Relaxed structures from a DFT study of these cases:
- a 2-atom Cu cluster on α-cristobalite SiO2(101) with 4.9 Si-CH3 per nm²
- a single Cu adatom on α-cristobalite SiO2(101) with 4.9 Si-CH3 per nm²
- a 3-atom Cu cluster on α-cristobalite SiO2(101) with 4.9 Si-CH3 per nm²
- a 4-atom Cu cluster on α-cristobalite SiO2(101) with 4.9 Si-CH3 per nm²
- a 5-atom Cu cluster on α-cristobalite SiO2(101) with 4.9 Si-CH3 per nm²
- a 6-atom Cu cluster on α-cristobalite SiO2(101) with 4.9 Si-CH3 per nm²

They can include metastable forms and reference structures, such as a clean host or a free molecule. Learned potentials proposed many of the starting structures, and made any amorphous part.

A slab (C8Cu3H32O56Si32, net moment 1 μB), relaxed in rev-vdW-DF2 with the first 40 atoms held:
131
Lattice="12.8567 0 0 -2.0524 12.6918 0 0 0 27.8" pbc="T T F"
H 7.08 2.814 2
H 3.353 5.987 2
H -0.375 9.16 2
H 8.755 12.333 2
H 1.73 0.184 2.474
H 10.859 3.357 2.474
H 7.132 6.53 2.474
H 3.405 9.703 2.474
O 5.86 1.102 3.332
O 2.133 4.275 3.332
O 11.262 7.448 3.332
O 7.535 10.621 3.332
Si 6.589 2.542 3.355
Si 2.862 5.715 3.355
Si -0.866 8.888 3.355
Si 8.264 12.061 3.355
Si 2.254 0.294 3.843
O 9.266 0.518 3.774
Si 11.383 3.467 3.843
O 5.539 3.691 3.774
Si 7.656 6.64 3.843
O 1.812 6.864 3.774
Si 3.929 9.813 3.843
O 10.942 10.037 3.774
O 0 2.816 3.898
O 9.129 5.989 3.898
O 5.402 9.162 3.898
O 1.675 12.335 3.898
Si 5.232 0.017 4.345
O 2.383 1.84 4.29
Si 1.505 3.19 4.345
O 11.512 5.013 4.29
Si 10.634 6.363 4.345
O 7.785 8.186 4.29
Si 6.907 9.536 4.345
O 4.058 11.359 4.29
O 7.806 2.577 4.414
O 4.078 5.75 4.414
O 0.351 8.923 4.414
O 9.48 12.096 4.414
Si 9.104 1.716 4.861
O 10.416 2.675 4.891
Si 5.377 4.889 4.858
O 6.689 5.846 4.891
Si 1.648 8.061 4.863
O 2.962 9.016 4.895
Si 10.778 11.235 4.86
O -0.767 12.193 4.891
O 10.669 6.99 5.849
O 6.961 10.174 5.847
O 5.271 0.644 5.851
O 1.571 3.805 5.851
O 5.144 4.282 6.342
O 10.559 10.62 6.343
O 8.883 1.115 6.35
O 1.432 7.46 6.368
O 5.668 8.453 7.338
Si 4.735 0.385 7.363
O 0.249 2.148 7.435
Si 1.039 3.559 7.362
Si 10.149 6.745 7.365
Si 6.414 9.896 7.351
O 1.929 11.637 7.39
O 9.439 5.293 7.46
O 0.011 4.772 7.723
O 11.02 0.564 7.837
Si 9.553 1.261 7.825
O 3.691 1.553 7.794
O 7.305 3.741 7.793
Si 5.835 4.435 7.804
Si 2.129 7.64 7.822
O 9.101 7.904 7.791
Si -1.631 10.793 7.815
O 5.356 11.052 7.781
O 3.577 6.924 7.88
O -0.172 10.078 7.852
O 6.024 5.997 8.227
O -1.436 12.357 8.222
O 9.733 2.818 8.274
O 2.265 9.186 8.283
O 5.952 0.426 8.447
Si 12.505 0.974 8.396
Si 8.772 4.138 8.403
O 11.404 6.842 8.411
Si 5.094 7.333 8.377
Si 1.307 10.52 8.403
O 2.24 3.623 8.459
O 7.609 9.935 8.46
O 8.584 0.515 8.891
Si 3.555 2.746 8.912
O 4.879 3.704 8.89
Si -0.208 5.9 8.87
O 1.16 6.872 8.948
Si 8.942 9.095 8.907
O 10.242 10.083 8.893
Si 5.21 12.244 8.897
C 5.083 7.925 10.126
C 12.398 1.459 10.181
C 8.591 4.653 10.175
C 1.206 11.087 10.16
H 11.58 2.178 10.331
H 7.762 5.369 10.271
H 4.282 8.665 10.274
H 0.366 11.787 10.277
H 6.033 8.398 10.411
H 11.557 4.442 10.502
C -0.483 5.177 10.547
H 2.121 11.594 10.495
H 0.467 1.912 10.559
C 3.383 2.127 10.643
H 9.493 5.12 10.591
C 8.809 8.443 10.633
C 5.03 11.612 10.626
H 8.061 7.646 10.732
H 4.208 10.892 10.734
H 12.18 0.568 10.789
H 2.581 1.385 10.752
H 8.346 3.773 10.79
Cu 1.858 7.04 10.825
H 4.885 7.087 10.815
H 1.034 10.225 10.827
H 0.418 4.659 10.911
H 9.785 8.036 10.939
H 5.96 11.114 10.938
H 4.326 1.658 10.962
H 3.178 2.971 11.321
H -0.751 5.946 11.287
H 8.549 9.25 11.334
H 4.847 12.448 11.318
Cu 2.95 5.919 12.538
Cu 2.004 8.093 12.856

A slab (C8Cu4H32O56Si32), relaxed in r2SCAN+rVV10 with the first 40 atoms held:
132
Lattice="12.8567 0 0 -2.0524 12.6918 0 0 0 27.8" pbc="T T F"
H 7.08 2.814 2
H 3.353 5.987 2
H -0.375 9.16 2
H 8.755 12.333 2
H 1.73 0.184 2.474
H 10.859 3.357 2.474
H 7.132 6.53 2.474
H 3.405 9.703 2.474
O 5.86 1.102 3.332
O 2.133 4.275 3.332
O 11.262 7.448 3.332
O 7.535 10.621 3.332
Si 6.589 2.542 3.355
Si 2.862 5.715 3.355
Si -0.866 8.888 3.355
Si 8.264 12.061 3.355
Si 2.254 0.294 3.843
O 9.266 0.518 3.774
Si 11.383 3.467 3.843
O 5.539 3.691 3.774
Si 7.656 6.64 3.843
O 1.812 6.864 3.774
Si 3.929 9.813 3.843
O 10.942 10.037 3.774
O 0 2.816 3.898
O 9.129 5.989 3.898
O 5.402 9.162 3.898
O 1.675 12.335 3.898
Si 5.232 0.017 4.345
O 2.383 1.84 4.29
Si 1.505 3.19 4.345
O 11.512 5.013 4.29
Si 10.634 6.363 4.345
O 7.785 8.186 4.29
Si 6.907 9.536 4.345
O 4.058 11.359 4.29
O 7.806 2.577 4.414
O 4.078 5.75 4.414
O 0.351 8.923 4.414
O 9.48 12.096 4.414
Si 9.103 1.721 4.841
Si 5.375 4.892 4.842
Si 1.648 8.067 4.842
Si 10.781 11.241 4.841
O 10.408 2.672 4.864
O 6.68 5.846 4.864
O 2.954 9.018 4.864
O -0.774 12.195 4.863
O 5.276 0.645 5.837
O 1.548 3.798 5.842
O 10.663 6.978 5.844
O 6.94 10.14 5.847
O 8.884 1.122 6.319
O 5.16 4.289 6.319
O 1.43 7.479 6.326
O 10.599 10.64 6.323
Si 4.739 0.346 7.327
Si 1.005 3.511 7.334
O 9.381 5.236 7.32
Si 10.121 6.668 7.332
O 5.633 8.423 7.339
Si 6.386 9.85 7.334
O 1.954 11.596 7.301
O 0.253 2.085 7.35
O -0.029 4.678 7.749
O 10.993 0.58 7.814
Si 9.529 1.255 7.792
O 3.69 1.483 7.783
O 7.262 3.749 7.831
Si 5.797 4.425 7.795
O 3.525 6.919 7.836
Si 2.067 7.606 7.802
O 9.069 7.808 7.786
Si -1.642 10.79 7.808
O 5.357 11.011 7.77
O -0.169 10.132 7.888
O 9.672 2.802 8.245
O 5.942 5.976 8.236
Si 8.754 4.139 8.341
Si 5.019 7.308 8.347
O 2.227 9.153 8.254
Si 1.341 10.511 8.337
O -1.508 12.337 8.25
O 5.944 0.366 8.408
Si 12.475 0.978 8.355
O 2.215 3.539 8.408
O 11.326 6.689 8.412
O 7.591 9.86 8.417
O 8.56 0.488 8.825
O 4.827 3.66 8.829
Si -0.203 5.859 8.849
O 1.089 6.843 8.835
Si 8.921 9.035 8.835
O 10.213 10.003 8.792
Si 3.526 2.692 8.862
Si 5.209 12.213 8.855
C 12.379 1.559 10.099
C 8.69 4.768 10.074
C 4.953 7.903 10.091
C 1.405 11.201 10.061
H 11.514 2.209 10.239
H 7.906 5.523 10.155
H 4.135 8.616 10.206
H 2.197 11.932 10.225
H 0.457 11.745 10.279
H 0.413 2.097 10.428
H 9.629 5.221 10.397
H 5.872 8.4 10.405
C 3.342 2.087 10.59
H 11.744 4.391 10.609
C -0.351 5.17 10.553
C 8.814 8.463 10.593
C 5.046 11.593 10.58
H 2.543 1.352 10.701
H 4.24 10.87 10.696
H 12.26 0.683 10.758
H 8.448 3.958 10.766
H 4.764 7.068 10.771
H 7.977 7.814 10.849
H 9.732 7.867 10.818
H 1.589 10.363 10.776
H 4.273 1.627 10.928
H 0.604 4.736 10.859
H 5.978 11.11 10.883
Cu -0.244 8.032 11.164
H 3.126 2.921 11.261
H -0.62 5.936 11.301
H 8.738 9.354 11.256
H 4.865 12.421 11.27
Cu -0.174 10.349 11.428
Cu 10.696 9.323 11.62
Cu 10.845 11.601 12.156

A slab (C8Cu4H32O56Si32), relaxed in r2SCAN+rVV10 with the first 40 atoms held:
132
Lattice="12.8567 0 0 -2.0524 12.6918 0 0 0 27.8" pbc="T T F"
H 7.08 2.814 2
H 3.353 5.987 2
H -0.375 9.16 2
H 8.755 12.333 2
H 1.73 0.184 2.474
H 10.859 3.357 2.474
H 7.132 6.53 2.474
H 3.405 9.703 2.474
O 5.86 1.102 3.332
O 2.133 4.275 3.332
O 11.262 7.448 3.332
O 7.535 10.621 3.332
Si 6.589 2.542 3.355
Si 2.862 5.715 3.355
Si -0.866 8.888 3.355
Si 8.264 12.061 3.355
Si 2.254 0.294 3.843
O 9.266 0.518 3.774
Si 11.383 3.467 3.843
O 5.539 3.691 3.774
Si 7.656 6.64 3.843
O 1.812 6.864 3.774
Si 3.929 9.813 3.843
O 10.942 10.037 3.774
O 0 2.816 3.898
O 9.129 5.989 3.898
O 5.402 9.162 3.898
O 1.675 12.335 3.898
Si 5.232 0.017 4.345
O 2.383 1.84 4.29
Si 1.505 3.19 4.345
O 11.512 5.013 4.29
Si 10.634 6.363 4.345
O 7.785 8.186 4.29
Si 6.907 9.536 4.345
O 4.058 11.359 4.29
O 7.806 2.577 4.414
O 4.078 5.75 4.414
O 0.351 8.923 4.414
O 9.48 12.096 4.414
Si 9.102 1.72 4.843
Si 5.375 4.892 4.843
Si 1.648 8.066 4.842
Si 10.781 11.24 4.842
O 10.408 2.672 4.865
O 6.68 5.845 4.866
O 2.954 9.018 4.866
O -0.773 12.195 4.864
O 5.277 0.647 5.837
O 1.549 3.799 5.843
O 10.663 6.98 5.844
O 6.941 10.141 5.847
O 8.884 1.12 6.321
O 5.159 4.287 6.32
O 1.427 7.476 6.326
O 10.597 10.638 6.323
Si 4.742 0.343 7.327
O 0.261 2.076 7.346
Si 1.008 3.505 7.334
O 9.383 5.229 7.313
Si 10.121 6.664 7.331
O 5.635 8.418 7.335
Si 6.387 9.846 7.334
O 1.958 11.591 7.3
O 10.996 0.575 7.813
Si 9.532 1.251 7.793
O 3.688 1.476 7.787
O 7.262 3.742 7.831
Si 5.799 4.422 7.795
O -0.032 4.665 7.755
O 3.526 6.911 7.837
Si 2.069 7.603 7.801
O 9.065 7.798 7.793
Si -1.641 10.785 7.808
O 5.354 11.004 7.774
O -0.167 10.129 7.887
O 9.677 2.798 8.25
O 5.947 5.972 8.238
Si 8.757 4.135 8.337
Si 5.02 7.304 8.345
O 2.23 9.149 8.257
Si 1.344 10.507 8.338
O -1.505 12.33 8.257
O 5.944 0.365 8.411
Si 12.478 0.973 8.354
O 2.216 3.536 8.412
O 11.325 6.681 8.413
O 7.589 9.855 8.422
O 8.565 0.482 8.828
O 4.83 3.657 8.832
Si -0.202 5.853 8.849
O 1.09 6.84 8.836
Si 8.92 9.03 8.838
O 10.215 9.995 8.793
Si 3.529 2.689 8.863
Si 5.21 12.211 8.856
C 12.381 1.561 10.096
C 8.695 4.776 10.066
H 7.897 5.518 10.147
C 4.958 7.903 10.088
C 1.412 11.201 10.061
H 11.54 2.244 10.221
H 4.13 8.605 10.205
H 2.198 11.939 10.219
H 0.463 11.742 10.29
H 0.43 2.065 10.434
H 9.627 5.251 10.375
H 5.872 8.415 10.393
C 3.345 2.086 10.592
H 11.719 4.434 10.642
C -0.343 5.176 10.559
C 8.816 8.469 10.601
C 5.047 11.593 10.582
H 2.55 1.348 10.705
H 4.245 10.865 10.698
H 12.221 0.693 10.755
H 8.475 3.969 10.767
H 0.6 4.701 10.839
H 4.787 7.069 10.771
H 9.731 7.868 10.828
H 1.608 10.369 10.78
H 4.279 1.633 10.931
H 7.977 7.827 10.864
H 5.981 11.117 10.887
Cu -0.249 8.024 11.12
H 3.125 2.922 11.26
H -0.552 5.956 11.313
H 8.747 9.365 11.258
H 4.859 12.421 11.269
Cu -0.162 10.331 11.396
Cu 10.706 9.319 11.592
Cu 10.864 11.593 12.136

A slab (C8Cu4H32O56Si32), relaxed in r2SCAN+rVV10 with the first 40 atoms held:
132
Lattice="12.8567 0 0 -2.0524 12.6918 0 0 0 27.8" pbc="T T F"
H 7.08 2.814 2
H 3.353 5.987 2
H -0.375 9.16 2
H 8.755 12.333 2
H 1.73 0.184 2.474
H 10.859 3.357 2.474
H 7.132 6.53 2.474
H 3.405 9.703 2.474
O 5.86 1.102 3.332
O 2.133 4.275 3.332
O 11.262 7.448 3.332
O 7.535 10.621 3.332
Si 6.589 2.542 3.355
Si 2.862 5.715 3.355
Si -0.866 8.888 3.355
Si 8.264 12.061 3.355
Si 2.254 0.294 3.843
O 9.266 0.518 3.774
Si 11.383 3.467 3.843
O 5.539 3.691 3.774
Si 7.656 6.64 3.843
O 1.812 6.864 3.774
Si 3.929 9.813 3.843
O 10.942 10.037 3.774
O 0 2.816 3.898
O 9.129 5.989 3.898
O 5.402 9.162 3.898
O 1.675 12.335 3.898
Si 5.232 0.017 4.345
O 2.383 1.84 4.29
Si 1.505 3.19 4.345
O 11.512 5.013 4.29
Si 10.634 6.363 4.345
O 7.785 8.186 4.29
Si 6.907 9.536 4.345
O 4.058 11.359 4.29
O 7.806 2.577 4.414
O 4.078 5.75 4.414
O 0.351 8.923 4.414
O 9.48 12.096 4.414
Si 9.102 1.718 4.847
Si 5.374 4.892 4.844
Si 1.648 8.065 4.844
Si 10.778 11.239 4.844
O 10.408 2.672 4.869
O 6.681 5.845 4.867
O 2.954 9.019 4.867
O -0.772 12.189 4.868
O 5.268 0.639 5.837
O 1.558 3.855 5.821
O 10.689 6.964 5.843
O 6.952 10.162 5.836
O 8.898 1.119 6.337
O 5.159 4.295 6.325
O 1.432 7.472 6.326
O 10.569 10.655 6.338
Si 4.757 0.389 7.346
O 0.295 2.121 7.268
Si 1.025 3.563 7.316
Si 10.161 6.731 7.348
Si 6.408 9.891 7.329
O 9.366 5.33 7.429
O 5.658 8.467 7.363
O 1.969 11.646 7.416
O 9.171 7.956 7.715
O 5.381 11.065 7.745
O 11.045 0.651 7.834
Si 9.569 1.294 7.795
O 3.722 1.549 7.771
O 7.271 3.772 7.827
Si 5.808 4.457 7.796
O -0.025 4.699 7.783
O 3.553 6.945 7.815
Si 2.088 7.624 7.794
Si -1.618 10.844 7.793
O -0.172 10.142 7.851
O 9.678 2.842 8.234
O 5.976 6.012 8.215
O 2.239 9.176 8.228
O -1.47 12.389 8.234
Si 12.543 1.06 8.339
Si 5.038 7.335 8.35
O 6.01 0.465 8.376
O 2.235 3.591 8.391
Si 8.746 4.171 8.383
O 11.373 6.766 8.416
O 7.622 9.93 8.401
Si 1.327 10.514 8.388
O 1.131 6.866 8.845
Si 8.932 9.086 8.849
Si 5.217 12.248 8.844
O 8.64 0.474 8.869
Si 3.542 2.743 8.862
O 4.84 3.72 8.855
Si -0.176 5.904 8.87
O 10.229 10.123 8.876
C -0.256 1.785 10.032
H 0.544 2.522 10.114
C 4.962 7.895 10.103
C 1.248 11.062 10.144
C 8.655 4.67 10.154
H 4.162 8.627 10.226
H 11.655 2.281 10.258
H 7.791 5.316 10.322
H 0.355 11.671 10.312
H 5.89 8.355 10.445
H 2.114 11.652 10.446
H 9.544 5.208 10.489
H 8.016 7.566 10.525
C 8.767 8.358 10.527
C 4.959 11.598 10.543
C 3.347 2.101 10.574
C -0.371 5.319 10.602
H 4.119 10.902 10.568
Cu 9.979 11.16 10.618
Cu 7.891 12.425 10.56
H 2.553 1.359 10.659
H 11.688 4.587 10.718
H -0.103 1.019 10.799
H 8.538 3.785 10.784
H 4.742 7.049 10.758
H 9.717 7.922 10.841
H 1.17 10.202 10.813
H 4.28 1.634 10.898
H 5.848 11.067 10.903
H 0.557 4.861 10.953
H 4.757 12.406 11.25
H 3.126 2.913 11.269
H -0.587 6.169 11.254
H 8.48 9.11 11.269
Cu 9.177 12.152 12.441
Cu -1.549 11.198 12.557

A slab (C8Cu4H32O56Si32), relaxed in r2SCAN+rVV10 with the first 40 atoms held:
132
Lattice="12.8567 0 0 -2.0524 12.6918 0 0 0 27.8" pbc="T T F"
H 7.08 2.814 2
H 3.353 5.987 2
H -0.375 9.16 2
H 8.755 12.333 2
H 1.73 0.184 2.474
H 10.859 3.357 2.474
H 7.132 6.53 2.474
H 3.405 9.703 2.474
O 5.86 1.102 3.332
O 2.133 4.275 3.332
O 11.262 7.448 3.332
O 7.535 10.621 3.332
Si 6.589 2.542 3.355
Si 2.862 5.715 3.355
Si -0.866 8.888 3.355
Si 8.264 12.061 3.355
Si 2.254 0.294 3.843
O 9.266 0.518 3.774
Si 11.383 3.467 3.843
O 5.539 3.691 3.774
Si 7.656 6.64 3.843
O 1.812 6.864 3.774
Si 3.929 9.813 3.843
O 10.942 10.037 3.774
O 0 2.816 3.898
O 9.129 5.989 3.898
O 5.402 9.162 3.898
O 1.675 12.335 3.898
Si 5.232 0.017 4.345
O 2.383 1.84 4.29
Si 1.505 3.19 4.345
O 11.512 5.013 4.29
Si 10.634 6.363 4.345
O 7.785 8.186 4.29
Si 6.907 9.536 4.345
O 4.058 11.359 4.29
O 7.806 2.577 4.414
O 4.078 5.75 4.414
O 0.351 8.923 4.414
O 9.48 12.096 4.414
Si 9.103 1.719 4.845
Si 5.375 4.893 4.847
Si 1.647 8.066 4.843
Si 10.776 11.239 4.844
O 10.408 2.673 4.867
O 6.683 5.842 4.868
O 2.953 9.017 4.869
O -0.774 12.191 4.866
O 5.292 0.623 5.84
O 1.558 3.808 5.838
O 10.663 6.973 5.843
O 6.961 10.206 5.819
O 8.886 1.131 6.33
O 5.158 4.319 6.343
O 1.441 7.465 6.333
O 10.563 10.638 6.323
Si 4.749 0.393 7.34
Si 1.002 3.554 7.329
O 5.707 8.47 7.266
Si 6.428 9.916 7.313
O 0.216 2.15 7.37
Si 10.155 6.743 7.356
O 1.893 11.688 7.408
O 9.411 5.313 7.455
O 3.763 1.62 7.7
O -0.001 4.76 7.717
O 10.994 0.604 7.835
Si 9.529 1.283 7.804
Si 5.808 4.5 7.81
O 3.595 7.012 7.829
Si 2.127 7.665 7.777
O 9.132 7.914 7.774
O -0.186 10.124 7.833
Si -1.644 10.816 7.792
O 5.371 11.048 7.776
O 7.259 3.798 7.859
O 9.673 2.836 8.243
O 5.981 6.046 8.241
O 2.234 9.212 8.205
O -1.477 12.377 8.188
Si 5.096 7.413 8.339
O 5.954 0.415 8.418
Si 12.484 0.997 8.352
O 2.202 3.572 8.417
Si 8.753 4.169 8.402
O 11.414 6.822 8.383
O 7.636 9.951 8.39
Si 1.291 10.532 8.378
O 8.564 0.525 8.849
Si 3.528 2.739 8.848
Si -0.18 5.915 8.837
O 4.797 3.792 8.887
O 1.187 6.859 8.867
Si 8.947 9.112 8.862
O 10.239 10.095 8.857
Si 5.21 12.247 8.87
C 5.156 8.144 10.031
C 12.429 1.529 10.116
H 5.887 8.952 10.087
C 8.64 4.699 10.163
C 1.222 11.022 10.15
H 11.607 2.23 10.272
H 7.824 5.416 10.279
H 4.181 8.55 10.318
H 0.492 2.013 10.445
H 0.326 11.613 10.35
H 2.627 1.175 10.501
C 3.365 1.979 10.514
H 11.637 4.503 10.531
C -0.406 5.231 10.526
H 9.551 5.172 10.533
H 2.088 11.605 10.464
Cu 2.208 6.654 10.626
C 8.755 8.471 10.574
C 5.013 11.653 10.598
Cu 4.045 5.037 10.652
H 7.943 7.75 10.661
H 4.228 10.905 10.71
H 12.253 0.663 10.759
H 4.323 1.551 10.82
H 8.419 3.841 10.803
H 5.403 7.389 10.78
H 1.181 10.123 10.777
H 0.501 4.718 10.865
H 9.681 7.984 10.891
H 5.947 11.214 10.957
H 3.069 2.715 11.267
H -0.632 6.014 11.252
H 8.557 9.288 11.271
H 4.776 12.497 11.251
Cu 3.366 6.241 12.481
Cu 1.832 7.998 12.532

A slab (C8Cu4H32O56Si32), relaxed in r2SCAN+rVV10 with the first 40 atoms held:
132
Lattice="12.8567 0 0 -2.0524 12.6918 0 0 0 27.8" pbc="T T F"
H 7.08 2.814 2
H 3.353 5.987 2
H -0.375 9.16 2
H 8.755 12.333 2
H 1.73 0.184 2.474
H 10.859 3.357 2.474
H 7.132 6.53 2.474
H 3.405 9.703 2.474
O 5.86 1.102 3.332
O 2.133 4.275 3.332
O 11.262 7.448 3.332
O 7.535 10.621 3.332
Si 6.589 2.542 3.355
Si 2.862 5.715 3.355
Si -0.866 8.888 3.355
Si 8.264 12.061 3.355
Si 2.254 0.294 3.843
O 9.266 0.518 3.774
Si 11.383 3.467 3.843
O 5.539 3.691 3.774
Si 7.656 6.64 3.843
O 1.812 6.864 3.774
Si 3.929 9.813 3.843
O 10.942 10.037 3.774
O 0 2.816 3.898
O 9.129 5.989 3.898
O 5.402 9.162 3.898
O 1.675 12.335 3.898
Si 5.232 0.017 4.345
O 2.383 1.84 4.29
Si 1.505 3.19 4.345
O 11.512 5.013 4.29
Si 10.634 6.363 4.345
O 7.785 8.186 4.29
Si 6.907 9.536 4.345
O 4.058 11.359 4.29
O 7.806 2.577 4.414
O 4.078 5.75 4.414
O 0.351 8.923 4.414
O 9.48 12.096 4.414
Si 9.102 1.72 4.842
Si 5.375 4.892 4.842
Si 1.648 8.066 4.843
Si 10.781 11.24 4.842
O 10.408 2.672 4.865
O 6.68 5.846 4.865
O 2.954 9.018 4.865
O -0.773 12.195 4.864
O 5.276 0.648 5.836
O 1.55 3.799 5.842
O 10.664 6.98 5.844
O 6.941 10.141 5.847
O 8.884 1.121 6.32
O 5.159 4.289 6.32
O 1.428 7.479 6.328
O 10.596 10.638 6.323
Si 4.739 0.349 7.326
Si 1.005 3.514 7.333
O 9.377 5.242 7.322
Si 10.12 6.672 7.331
O 5.631 8.428 7.344
Si 6.386 9.853 7.335
O 1.952 11.599 7.302
O 0.25 2.09 7.352
O -0.028 4.683 7.744
O 10.993 0.579 7.818
Si 9.53 1.257 7.793
O 3.688 1.486 7.783
O 7.261 3.748 7.835
Si 5.797 4.427 7.795
O 3.523 6.918 7.842
Si 2.066 7.609 7.804
O 9.07 7.815 7.784
Si -1.643 10.793 7.807
O 5.357 11.016 7.769
O -0.17 10.132 7.889
O 9.676 2.805 8.243
O 5.944 5.978 8.235
O -1.504 12.339 8.249
Si 8.755 4.14 8.341
Si 5.018 7.309 8.349
O 2.228 9.156 8.256
Si 1.341 10.513 8.337
O 5.941 0.37 8.411
Si 12.476 0.979 8.355
O 2.212 3.543 8.411
O 11.323 6.692 8.414
O 7.589 9.865 8.422
O 8.56 0.494 8.83
O 4.826 3.665 8.833
Si -0.205 5.862 8.846
O 1.086 6.85 8.84
Si 8.921 9.041 8.836
O 10.213 10.01 8.798
Si 3.525 2.696 8.861
Si 5.208 12.219 8.855
C 12.384 1.554 10.102
C 8.693 4.766 10.074
C 4.955 7.9 10.095
C 1.404 11.207 10.061
H 7.909 5.522 10.159
H 4.128 8.602 10.216
H 2.19 11.947 10.219
H 11.506 2.184 10.252
H 0.453 11.742 10.284
H 0.409 2.112 10.421
H 9.632 5.219 10.396
H 5.869 8.409 10.404
C -0.354 5.166 10.547
C 3.34 2.091 10.589
H 11.747 4.381 10.596
C 8.815 8.465 10.593
C 5.043 11.595 10.578
H 2.541 1.357 10.7
H 4.24 10.867 10.689
H 12.291 0.676 10.761
H 8.452 3.955 10.765
H 4.782 7.062 10.774
H 7.974 7.82 10.847
H 9.729 7.862 10.813
H 1.601 10.373 10.776
H 4.271 1.632 10.928
H 0.603 4.736 10.854
H 5.976 11.116 10.884
Cu -0.232 8.031 11.149
H 3.124 2.927 11.259
H -0.63 5.925 11.298
H 8.745 9.353 11.258
H 4.854 12.42 11.269
Cu -0.169 10.343 11.439
Cu 10.709 9.306 11.632
Cu 10.855 11.57 12.216

A slab (C8Cu4H32O56Si32), relaxed in r2SCAN+rVV10 with the first 40 atoms held:
132
Lattice="12.8567 0 0 -2.0524 12.6918 0 0 0 27.8" pbc="T T F"
H 7.08 2.814 2
H 3.353 5.987 2
H -0.375 9.16 2
H 8.755 12.333 2
H 1.73 0.184 2.474
H 10.859 3.357 2.474
H 7.132 6.53 2.474
H 3.405 9.703 2.474
O 5.86 1.102 3.332
O 2.133 4.275 3.332
O 11.262 7.448 3.332
O 7.535 10.621 3.332
Si 6.589 2.542 3.355
Si 2.862 5.715 3.355
Si -0.866 8.888 3.355
Si 8.264 12.061 3.355
Si 2.254 0.294 3.843
O 9.266 0.518 3.774
Si 11.383 3.467 3.843
O 5.539 3.691 3.774
Si 7.656 6.64 3.843
O 1.812 6.864 3.774
Si 3.929 9.813 3.843
O 10.942 10.037 3.774
O 0 2.816 3.898
O 9.129 5.989 3.898
O 5.402 9.162 3.898
O 1.675 12.335 3.898
Si 5.232 0.017 4.345
O 2.383 1.84 4.29
Si 1.505 3.19 4.345
O 11.512 5.013 4.29
Si 10.634 6.363 4.345
O 7.785 8.186 4.29
Si 6.907 9.536 4.345
O 4.058 11.359 4.29
O 7.806 2.577 4.414
O 4.078 5.75 4.414
O 0.351 8.923 4.414
O 9.48 12.096 4.414
Si 9.102 1.72 4.842
Si 5.375 4.892 4.842
Si 1.648 8.066 4.843
Si 10.781 11.241 4.841
O 10.408 2.671 4.865
O 6.68 5.846 4.865
O 2.954 9.018 4.865
O -0.774 12.195 4.864
O 5.276 0.647 5.836
O 1.55 3.8 5.842
O 10.665 6.979 5.844
O 6.941 10.14 5.848
O 8.883 1.121 6.32
O 5.159 4.288 6.319
O 1.428 7.477 6.327
O 10.596 10.638 6.322
Si 4.741 0.345 7.327
O 0.256 2.08 7.345
Si 1.007 3.507 7.332
O 9.379 5.235 7.316
Si 10.121 6.666 7.332
O 5.634 8.422 7.34
Si 6.387 9.849 7.335
O 1.957 11.594 7.3
O -0.031 4.672 7.746
O 10.995 0.577 7.813
Si 9.531 1.254 7.792
O 3.689 1.479 7.786
O 7.261 3.744 7.833
Si 5.797 4.423 7.795
O 3.525 6.914 7.839
Si 2.067 7.603 7.802
O 9.069 7.806 7.791
Si -1.642 10.788 7.806
O 5.357 11.009 7.773
O -0.168 10.13 7.884
O 9.675 2.801 8.247
O 5.944 5.974 8.236
Si 8.755 4.137 8.338
Si 5.02 7.306 8.347
O 2.227 9.15 8.258
Si 1.342 10.509 8.336
O -1.505 12.334 8.251
O 5.945 0.366 8.41
Si 12.477 0.975 8.352
O 2.213 3.537 8.41
O 11.325 6.682 8.415
O 7.591 9.859 8.42
O 8.563 0.487 8.829
O 4.827 3.66 8.831
Si -0.203 5.853 8.847
O 1.089 6.839 8.836
Si 8.923 9.035 8.838
O 10.216 10.002 8.796
Si 3.526 2.691 8.862
Si 5.21 12.214 8.856
C 12.383 1.56 10.094
C 8.694 4.774 10.068
C 4.958 7.9 10.092
C 1.407 11.204 10.059
H 11.527 2.225 10.227
H 7.9 5.52 10.151
H 4.128 8.6 10.213
H 2.182 11.957 10.21
H 0.45 11.728 10.29
H 0.423 2.088 10.422
H 9.628 5.244 10.379
H 5.871 8.414 10.396
C 3.342 2.089 10.592
H 11.719 4.42 10.628
C -0.342 5.162 10.551
C 8.819 8.471 10.599
C 5.044 11.595 10.582
H 2.546 1.351 10.704
H 4.241 10.868 10.694
H 12.25 0.691 10.756
H 8.469 3.966 10.768
H 0.6 4.684 10.829
H 4.79 7.064 10.774
H 9.732 7.866 10.82
H 1.624 10.377 10.775
H 4.276 1.636 10.933
H 7.976 7.834 10.865
H 5.977 11.118 10.89
Cu -0.229 8.016 11.116
H 3.122 2.925 11.26
H -0.555 5.935 11.311
H 8.757 9.367 11.255
H 4.854 12.423 11.269
Cu -0.157 10.329 11.426
Cu 10.72 9.296 11.624
Cu 10.874 11.555 12.227
